Relaxed surfaces of HgSiGa2As4 (I-42m)

Miller indices refer to the conventional cell with roughly a = 5.8 Å, c = 11.2 Å. A slab's termination, or an adsorbate's site, needn't be the most stable one. Unless it was free, the lattice is the bulk crystal's, which may come from another functional.

A (110) slab (12 As, 6 Ga, 3 Hg and 3 Si atoms), relaxed in r2SCAN with the first 8 atoms held:
24
Lattice="6.9355 0 0 -2.1238 6.6023 0 0 0 24.5075" pbc="T T F"
Hg 0 0 11.155
As 0.145 2.614 11.155
Si 2.406 3.301 11.155
As 2.368 5.664 11.155
As 3.555 2.463 13.042
Ga 3.468 0 13.197
Ga -1.062 3.301 13.197
As -0.974 5.765 13.353
As -0.238 2.419 6.901
As 2.436 6.088 6.901
Hg 2.025 3.579 7.435
Si 6.606 0.24 7.605
As -0.934 5.735 8.919
Ga 3.509 0.013 9.081
Ga 5.874 3.258 9.081
As 3.552 2.466 9.275
As 0.035 2.381 15.205
As 2.556 5.84 15.205
Si 6.925 0.008 15.268
Hg 2.585 3.17 15.439
Ga 3.226 0.339 16.823
Ga 5.477 3.428 16.823
As -1.135 5.881 17.285
As 3.513 2.495 17.857

A (102) slab (24 As, 12 Ga, 6 Hg and 6 Si atoms), relaxed in r2SCAN:
48
Lattice="5.7768 0 0 0 16.098 0 0 0 24.38" pbc="T T F"
As 1.685 7.967 6.693
As 1.158 4.029 6.82
As 1.447 11.736 7.107
As 1.253 15.689 7.074
Hg 2.492 1.894 7.458
Ga 2.512 5.846 7.604
Si 2.59 9.81 7.7
Ga 2.6 13.81 7.783
Hg 0.158 7.769 8.915
Ga 0.154 3.74 9.036
Si 0.106 15.855 9.108
As 4.517 1.698 9.172
As 4.347 5.683 9.235
As 4.325 9.846 9.222
Ga 0.051 11.801 9.173
As 4.553 13.884 9.169
As 1.654 3.784 11.048
As 1.391 15.915 11.118
Ga 3.009 1.7 11.151
Si 2.998 5.741 11.196
As 1.625 7.67 11.169
As 1.427 11.659 11.228
Ga 2.962 9.729 11.307
Hg 2.945 13.819 11.279
Hg 0.057 3.623 13.101
Ga 0.074 7.713 13.073
As 4.316 5.783 13.152
As 4.513 9.772 13.211
Si 0.11 11.701 13.184
Ga 0.121 15.742 13.229
As 4.279 1.527 13.262
As 4.542 13.658 13.332
As 1.458 11.759 15.145
As 1.664 3.558 15.211
Ga 2.94 5.641 15.207
As 1.437 7.596 15.158
As 1.629 15.745 15.208
Si 2.994 1.587 15.272
Ga 3.042 13.702 15.344
Hg 3.047 9.673 15.465
Ga 5.488 3.632 16.597
Si 5.479 7.632 16.68
Ga 5.401 11.596 16.776
Hg 5.381 15.548 16.922
As 4.141 1.753 17.306
As 4.336 5.706 17.273
As 4.047 13.413 17.56
As 4.574 9.475 17.687

A (100) slab (16 As, 8 Ga, 4 Hg and 4 Si atoms), relaxed in r2SCAN:
32
Lattice="5.7768 0 0 0 11.2099 0 0 0 25.4737" pbc="T T F"
Hg 2.888 5.605 6.63
As 0.945 0.87 7.167
As 4.831 10.34 7.167
Si 2.888 0 8.434
Ga 0.224 2.385 8.954
Ga 5.553 8.825 8.954
As 1.434 4.328 9.804
As 4.343 6.882 9.804
As 3.981 1.525 9.861
As 1.796 9.685 9.861
Hg 0 0 11.205
Si 0 5.605 11.228
Ga 2.743 2.978 11.377
Ga 3.033 8.232 11.377
As 4.422 4.219 12.639
As 1.355 6.991 12.639
As 1.533 1.386 12.834
As 4.243 9.823 12.834
Ga 5.632 2.627 14.096
Ga 0.145 8.583 14.096
Si 2.888 0 14.246
Hg 2.888 5.605 14.269
As 1.093 4.08 15.612
As 4.684 7.13 15.612
As 4.322 1.277 15.67
As 1.454 9.933 15.67
Ga 3.112 3.22 16.519
Ga 2.665 7.99 16.519
Si 0 5.605 17.04
As 3.834 4.735 18.306
As 1.943 6.475 18.306
Hg 0 0 18.844

A (101) slab (24 As, 12 Ga, 6 Hg and 6 Si atoms), relaxed in r2SCAN:
48
Lattice="5.7768 0 0 0 12.6108 0 0 0 29.5452" pbc="T T F"
As 1.416 4.642 7.696
As 3.96 10.455 7.675
Hg 5.739 12.18 7.859
Ga 2.663 3.038 8.832
As 4.261 6.705 8.847
Ga 5.407 8.829 8.91
As 1.738 0.701 9.196
Si 0.11 5.084 9.534
Si 2.953 11.3 9.66
As 4.634 3.137 10.162
As 1.621 9.397 10.18
Ga 2.939 7.364 10.838
Ga 0.046 1.142 11.007
As 1.3 5.671 11.495
As 4.272 11.912 11.521
Hg 2.934 3.718 12.096
Hg 0.039 9.893 12.231
As 4.218 7.948 12.902
As 1.402 1.73 12.971
Ga 0.018 6.158 13.524
Ga 2.915 12.471 13.507
As 4.446 4.201 14.199
As 1.593 10.516 14.232
Si 0.022 2.355 14.792
Si 2.911 8.622 14.753
As 4.482 0.462 15.313
As 1.558 6.776 15.346
Ga 2.906 4.819 16.021
Ga 0.026 11.118 16.038
As 1.329 3.029 16.643
As 4.29 9.248 16.574
Hg 2.927 1.084 17.314
Hg 0.046 7.259 17.45
As 1.384 11.676 18.024
As 4.189 5.307 18.05
Ga 2.935 9.835 18.538
Ga 0.051 3.613 18.707
As 4.51 1.581 19.365
As 1.745 7.841 19.383
Si 0.065 12.289 19.885
Si 2.998 5.893 20.011
As 4.627 10.277 20.349
Ga 2.518 2.148 20.636
As 1.373 4.272 20.698
Ga 5.552 7.939 20.713
Hg 2.851 11.408 21.686
As 4.305 6.336 21.849
As 1.071 0.523 21.87
